Relaxed structures from a DFT study of cleavage through a sheet of Fe on Cu sites in the (111) plane of Cu (Fm-3m); 4.52 Fe per nm² or 1 per 4 primitive cells of the plane, neutral cell, cut between atomic planes 2.06 Å apart

They can include metastable forms, forms that only their symmetry keeps from distorting, and reference structures, such as a clean host or a free molecule. Many lattices were held, and may come from another functional. Learned potentials proposed many of the starting structures, and made any amorphous part.

A slab (27 Cu and 1 Fe atoms, net moment 3.3 μB), relaxed in r2SCAN with the first 4 atoms held:
28
Lattice="5.0534 0 0 2.5267 4.3764 0 0 0 24.9" pbc="T T F"
Cu 1.263 0.729 12.439
Cu 3.79 0.729 12.439
Cu 2.526 2.917 12.439
Cu 5.053 2.917 12.439
Cu 1.263 0.729 6.288
Cu 3.79 0.729 6.289
Cu 2.526 2.917 6.289
Cu 5.053 2.917 6.289
Cu 2.526 1.458 8.333
Cu 5.053 1.458 8.333
Cu 3.79 3.647 8.333
Cu 6.316 3.647 8.331
Cu 3.79 2.188 10.38
Cu 6.316 2.189 10.383
Cu 5.054 4.376 10.383
Cu 7.579 4.376 10.383
Cu 2.526 1.459 14.499
Cu 5.053 1.459 14.499
Cu 3.79 3.647 14.499
Cu 6.316 3.647 14.496
Cu 0 0 16.549
Cu 2.526 0 16.549
Cu 1.263 2.187 16.549
Cu 3.79 2.188 16.551
Fe 1.263 0.729 18.627
Cu 3.79 0.724 18.602
Cu 2.522 2.92 18.602
Cu 5.057 2.92 18.602

A periodic cell of the crystal with a sheet of the guest (Cu27Fe, net moment 3.1 μB), relaxed in r2SCAN with its height free:
{"group": "R-3m", "cell": {"a": 5.053, "c": 43.442}, "sites": [["Cu", "6c", 0, 0, 0.1429], ["Cu", "6c", 0, 0, 0.2856], ["Cu", "6c", 0, 0, 0.4288], ["Cu", "9e", 0, 0.5, 0], ["Cu", "18h", 0.0001, 0.5001, 0.8571], ["Cu", "18h", 0.0002, 0.5001, 0.4287], ["Cu", "18h", 0.0005, 0.5002, 0.2854], ["Fe", "3a", 0, 0, 0]]}
